Relaxed structures: Ti(0001) on KBr(001) (rock salt structure)

The metal film is strained to fit the substrate, and the learned potential PET-MAD placed it. DFT then relaxed the substrate's upper half and the film's two nearest planes, with the rest of the film rigid.

The strained film alone (60 Ti atoms), relaxed in r2SCAN+rVV10:
60
Lattice="4.6221 9.2442 0 -9.2442 4.6221 0 0 0 27.9573" pbc="T T F"
Ti 2.662 5.825 15.265
Ti -2.869 7.043 15.34
Ti -1.955 12.016 15.263
Ti -1.053 1.526 15.435
Ti -1.97 4.29 15.428
Ti 1.751 8.591 15.435
Ti -3.859 2.098 15.493
Ti 0.814 3.693 15.471
Ti -4.776 4.891 15.496
Ti -7.522 5.5 15.456
Ti -0.116 6.415 15.504
Ti -5.63 7.668 15.493
Ti -1.071 9.223 15.499
Ti -3.84 9.841 15.507
Ti -4.754 12.569 15.523
Ti 0.59 2.051 17.636
Ti -2.201 2.685 17.637
Ti -7.693 3.862 17.624
Ti -3.105 5.465 17.621
Ti 1.56 6.961 17.613
Ti -6.797 8.9 17.608
Ti -2.184 10.459 17.629
Ti -4.999 3.275 17.651
Ti -0.37 4.794 17.68
Ti -5.917 6.081 17.674
Ti -1.291 7.588 17.654
Ti -3.977 8.177 17.651
Ti 3.357 9.18 17.654
Ti 0.597 9.704 17.665
Ti -5.026 10.953 17.679
Ti -1.121 1.484 20.088
Ti -3.895 2.1 20.088
Ti 0.727 3.641 20.088
Ti -2.046 4.257 20.088
Ti -4.819 4.874 20.088
Ti -7.592 5.49 20.088
Ti 2.576 5.798 20.088
Ti -0.197 6.414 20.088
Ti -2.97 7.031 20.088
Ti -5.743 7.647 20.088
Ti 1.652 8.571 20.088
Ti -1.121 9.188 20.088
Ti -3.895 9.804 20.088
Ti -2.046 11.961 20.088
Ti -4.819 12.577 20.088
Ti 0.419 1.998 22.401
Ti -2.354 2.614 22.401
Ti -5.127 3.23 22.401
Ti -0.505 4.771 22.401
Ti -3.278 5.387 22.401
Ti -6.051 6.003 22.401
Ti 1.344 6.928 22.401
Ti -1.429 7.544 22.401
Ti -4.203 8.161 22.401
Ti -6.976 8.777 22.401
Ti 3.193 9.085 22.401
Ti 0.419 9.701 22.401
Ti -2.354 10.318 22.401
Ti -5.127 10.934 22.401
Ti -3.278 13.091 22.401

The substrate's slab alone (15 Br and 15 K atoms), relaxed in r2SCAN+rVV10:
30
Lattice="4.6221 9.2442 0 -9.2442 4.6221 0 0 0 27.9573" pbc="T T F"
Br -2.311 2.307 5.5
K -4.62 4.617 5.517
K 0.002 4.617 5.517
Br -6.933 6.929 5.5
Br -2.311 6.929 5.5
Br 2.312 6.929 5.5
K -4.62 9.239 5.517
K 0.002 9.239 5.517
Br -2.311 11.551 5.5
K -4.62 13.861 5.517
Br 0 0 8.8
K -2.311 2.311 8.8
Br -4.622 4.622 8.8
Br 0 4.622 8.8
K -6.933 6.933 8.8
K -2.311 6.933 8.8
K 2.311 6.933 8.8
Br -4.622 9.244 8.8
Br 0 9.244 8.8
K -2.311 11.555 8.8
K 0.001 0.001 12.086
Br -2.316 2.309 12.097
K -4.621 4.623 12.086
K 0.001 4.623 12.086
Br -6.938 6.932 12.097
Br -2.316 6.932 12.097
Br 2.306 6.932 12.097
K -4.621 9.245 12.086
K 0.001 9.245 12.086
Br -2.316 11.554 12.097

The strained film alone (60 Ti atoms), relaxed in r2SCAN+rVV10:
60
Lattice="4.6221 9.2442 0 -9.2442 4.6221 0 0 0 27.9573" pbc="T T F"
Ti -1.12 1.609 14.327
Ti -3.893 2.226 14.327
Ti 0.729 3.766 14.327
Ti -2.044 4.383 14.327
Ti -4.817 4.999 14.327
Ti -7.59 5.615 14.327
Ti 2.578 5.924 14.327
Ti -0.195 6.54 14.327
Ti -2.968 7.156 14.327
Ti -5.742 7.772 14.327
Ti 1.654 8.697 14.327
Ti -1.12 9.313 14.327
Ti -3.893 9.929 14.327
Ti -2.044 12.086 14.327
Ti -4.817 12.703 14.327
Ti 0.504 2.152 16.528
Ti -2.269 2.768 16.528
Ti -5.042 3.384 16.528
Ti -7.815 4.001 16.528
Ti -0.42 4.925 16.528
Ti -3.193 5.541 16.528
Ti -5.967 6.157 16.528
Ti 1.429 7.082 16.528
Ti -1.345 7.698 16.528
Ti -4.118 8.314 16.528
Ti -6.891 8.931 16.528
Ti 3.278 9.239 16.528
Ti 0.504 9.855 16.528
Ti -2.269 10.471 16.528
Ti -5.042 11.088 16.528
Ti -1.196 1.585 18.968
Ti -3.969 2.201 18.968
Ti 0.653 3.742 18.968
Ti -2.12 4.358 18.968
Ti -4.894 4.974 18.968
Ti -7.667 5.591 18.968
Ti 2.502 5.899 18.968
Ti -0.271 6.515 18.968
Ti -3.045 7.131 18.968
Ti -5.818 7.748 18.968
Ti 1.577 8.672 18.968
Ti -1.196 9.289 18.968
Ti -3.969 9.905 18.968
Ti -2.12 12.062 18.968
Ti -4.894 12.678 18.968
Ti 0.345 2.099 21.282
Ti -2.429 2.715 21.282
Ti -5.202 3.331 21.282
Ti -0.58 4.872 21.282
Ti -3.353 5.488 21.282
Ti -6.126 6.104 21.282
Ti 1.269 7.029 21.282
Ti -1.504 7.645 21.282
Ti -4.277 8.261 21.282
Ti -7.051 8.878 21.282
Ti 3.118 9.186 21.282
Ti 0.345 9.802 21.282
Ti -2.429 10.418 21.282
Ti -5.202 11.035 21.282
Ti -3.353 13.191 21.282
